Relaxed structures: Cmce KO(111) on P63/mmc MoTe2(0001)

2 cells of KO(111) on 7 of MoTe2(0001), with [10-1] along [5-4-10]; the film is strained by +1.6% and −2.6% in the plane and +0.6% along its normal. The learned potential PET-MAD placed the film on the substrate, for up to three pairs of terminations. DFT then relaxed up to 6 Å on each side of the interface, with the rest of the substrate held and the rest of the film rigid, and the same atoms of each slab alone.

The interface (40 K, 28 Mo, 40 O and 56 Te atoms), relaxed in r2SCAN+rVV10:
164
Lattice="-1.7729 9.2123 0 -7.0916 -6.1415 0 0 0 60.48" pbc="T T F"
Te -7.097 -2.047 7.332
Te -3.551 -2.047 7.332
Te -5.324 1.024 7.332
Te -1.778 1.024 7.332
Te -7.097 4.094 7.332
Te -3.551 4.094 7.332
Te -1.778 7.165 7.332
Mo -7.099 -4.094 9.122
Mo -5.326 -1.023 9.122
Mo -1.78 -1.023 9.122
Mo -7.099 2.048 9.122
Mo -3.553 2.048 9.122
Mo -5.326 5.119 9.122
Mo -1.78 5.119 9.122
Te -7.098 -2.047 10.916
Te -3.552 -2.047 10.916
Te -5.325 1.023 10.916
Te -1.779 1.023 10.916
Te -7.098 4.094 10.916
Te -3.552 4.094 10.916
Te -1.779 7.165 10.916
Te -7.092 -4.094 14.393
Te -5.319 -1.024 14.393
Te -1.773 -1.024 14.393
Te -7.092 2.047 14.393
Te -3.546 2.047 14.393
Te -5.319 5.118 14.393
Te -1.773 5.118 14.393
Mo -7.092 -2.047 16.189
Mo -3.546 -2.047 16.189
Mo -5.319 1.024 16.189
Mo -1.773 1.024 16.189
Mo -7.092 4.094 16.189
Mo -3.546 4.094 16.189
Mo -1.773 7.165 16.189
Te -7.092 -4.094 17.984
Te -5.319 -1.024 17.984
Te -1.773 -1.024 17.984
Te -7.092 2.047 17.984
Te -3.546 2.047 17.984
Te -5.319 5.118 17.984
Te -1.773 5.118 17.984
Te -7.092 -2.047 21.513
Te -3.546 -2.047 21.513
Te -5.319 1.024 21.513
Te -1.773 1.024 21.513
Te -7.092 4.094 21.513
Te -3.546 4.094 21.513
Te -1.773 7.165 21.513
Mo -7.092 -4.094 23.308
Mo -5.319 -1.024 23.308
Mo -1.773 -1.024 23.308
Mo -7.092 2.047 23.308
Mo -3.546 2.047 23.308
Mo -5.319 5.118 23.308
Mo -1.773 5.118 23.308
Te -7.092 -2.047 25.104
Te -3.546 -2.047 25.104
Te -5.319 1.024 25.104
Te -1.773 1.024 25.104
Te -7.092 4.094 25.104
Te -3.546 4.094 25.104
Te -1.773 7.165 25.104
Te -7.07 -4.084 28.585
Te -5.296 -1.012 28.576
Te -1.756 -1.007 28.585
Te -7.077 2.054 28.582
Te -3.522 2.059 28.58
Te -5.297 5.135 28.58
Te -1.755 5.131 28.578
Mo -7.071 -2.029 30.374
Mo -3.527 -2.031 30.381
Mo -5.295 1.03 30.371
Mo -1.754 1.035 30.384
Mo -7.063 4.102 30.375
Mo -3.526 4.106 30.373
Mo -1.766 7.171 30.381
Te -7.078 2.045 32.148
Te -7.051 -4.075 32.151
Te -5.304 -1.005 32.164
Te -1.756 -1.009 32.181
Te -3.536 2.065 32.164
Te -5.293 5.136 32.163
Te -1.756 5.119 32.165
K -1.576 1.641 35.23
K -5.961 3.232 35.247
K -1.471 6.506 35.624
K -4.121 -1.199 35.658
O -4.084 1.55 35.945
O -8.513 3.103 35.931
O -0.806 3.982 36.445
O -5.23 5.52 36.473
O -6.699 -1.325 36.585
O -4.021 6.347 36.597
K -5.975 -3.852 37.097
O -3.288 1.01 37.085
O -7.708 2.562 37.063
K -3.305 3.818 37.109
K -1.382 -0.682 37.818
K -5.83 0.853 37.812
K -7.649 -1.712 39.046
K -4.987 5.968 39.055
K -3.066 1.549 39.713
K -7.494 3.089 39.706
O -5.735 -3.413 39.764
O -3.074 4.262 39.763
O -2.402 -0.998 40.291
O -6.836 0.539 40.291
O -1.168 -0.156 40.428
O -5.6 1.379 40.428
O -4.95 -3.886 40.954
K -4.933 -1.169 40.979
O -2.29 3.791 40.954
K -2.274 6.508 40.979
K -7.467 -4.028 41.679
K -4.808 3.648 41.679
K -2.154 -0.551 42.891
K -6.587 0.985 42.891
K -4.688 -3.409 43.589
O -4.675 -0.694 43.616
K -2.028 4.268 43.589
O -2.015 6.983 43.616
O -1.361 1.718 44.144
O -5.793 3.254 44.144
O -7.204 -3.585 44.295
O -4.544 4.092 44.295
O -3.894 -1.173 44.82
O -8.326 0.362 44.82
K -3.877 1.544 44.845
K -8.309 3.079 44.845
K -6.411 -1.316 45.546
K -3.752 6.361 45.546
K -1.099 2.162 46.757
K -5.531 3.697 46.757
K -3.632 -0.697 47.455
K -8.064 0.839 47.455
O -3.619 2.019 47.482
O -8.051 3.554 47.482
O -7.397 -1.71 48.01
O -4.738 5.966 48.01
O -6.148 -0.872 48.161
O -3.488 6.805 48.161
K -5.502 -3.416 48.705
O -2.829 1.553 48.675
O -7.261 3.088 48.675
K -2.842 4.261 48.705
K -0.917 -0.138 49.395
K -5.349 1.397 49.395
K -7.182 -1.205 50.612
K -4.523 6.472 50.612
K -2.589 2.002 51.293
K -7.021 3.537 51.293
O -5.27 -2.921 51.352
O -2.611 4.756 51.352
O -1.901 -0.528 51.825
O -6.334 1.007 51.825
O -0.678 0.33 51.99
O -5.111 1.865 51.99
O -4.511 -3.397 52.569
K -4.449 -0.652 52.626
O -1.851 4.28 52.569
K -1.79 7.025 52.626
K -7.034 -3.545 53.151
K -4.375 4.132 53.151

The strained slab of Cmce KO(111) alone (40 K and 40 O atoms), relaxed in r2SCAN+rVV10:
80
Lattice="-1.7729 9.2123 0 -7.0916 -6.1415 0 0 0 32" pbc="T T F"
K -1.541 1.709 7.063
K -5.973 3.245 7.062
K -4.137 -1.188 7.595
K -1.477 6.49 7.597
O -4.068 1.57 7.663
O -8.499 3.105 7.662
O -0.811 3.972 8.221
O -5.244 5.509 8.221
O -6.677 -1.313 8.375
O -4.017 6.365 8.374
O -3.282 1.061 8.845
O -7.714 2.597 8.845
K -5.983 -3.841 8.924
K -3.325 3.837 8.925
K -1.384 -0.643 9.607
K -5.816 0.892 9.608
K -7.652 -1.699 10.819
K -4.994 5.981 10.819
O -5.738 -3.393 11.546
K -3.066 1.575 11.507
K -7.498 3.11 11.508
O -3.079 4.284 11.546
O -2.406 -0.974 12.065
O -6.838 0.562 12.065
O -1.171 -0.133 12.212
O -5.603 1.403 12.212
O -4.953 -3.862 12.738
O -2.293 3.815 12.738
K -4.936 -1.146 12.762
K -2.277 6.531 12.762
K -7.47 -4.005 13.463
K -4.811 3.672 13.463
K -2.157 -0.527 14.675
K -6.59 1.008 14.675
K -4.691 -3.386 15.373
O -4.678 -0.67 15.399
K -2.031 4.291 15.373
O -2.018 7.007 15.399
O -1.364 1.742 15.927
O -5.796 3.277 15.927
O -7.207 -3.562 16.078
O -4.547 4.115 16.078
O -3.897 -1.15 16.604
O -8.329 0.386 16.604
K -3.88 1.567 16.629
K -8.313 3.102 16.629
K -6.414 -1.292 17.329
K -3.755 6.385 17.329
K -1.102 2.186 18.541
K -5.534 3.721 18.541
K -3.635 -0.673 19.239
K -8.067 0.862 19.239
O -3.622 2.042 19.266
O -8.054 3.578 19.266
O -7.4 -1.687 19.793
O -4.741 5.99 19.793
O -6.151 -0.849 19.945
O -3.491 6.828 19.945
K -5.505 -3.392 20.488
O -2.832 1.576 20.459
O -7.264 3.112 20.459
K -2.845 4.285 20.488
K -0.92 -0.115 21.178
K -5.352 1.421 21.178
K -7.185 -1.181 22.396
K -4.526 6.496 22.396
O -5.273 -2.897 23.135
K -2.592 2.025 23.076
K -7.024 3.56 23.076
O -2.614 4.78 23.135
O -1.904 -0.505 23.608
O -6.337 1.031 23.608
O -0.681 0.354 23.774
O -5.114 1.889 23.774
O -4.514 -3.373 24.352
K -4.452 -0.629 24.41
O -1.854 4.303 24.352
K -1.793 7.048 24.41
K -7.037 -3.522 24.934
K -4.378 4.155 24.934
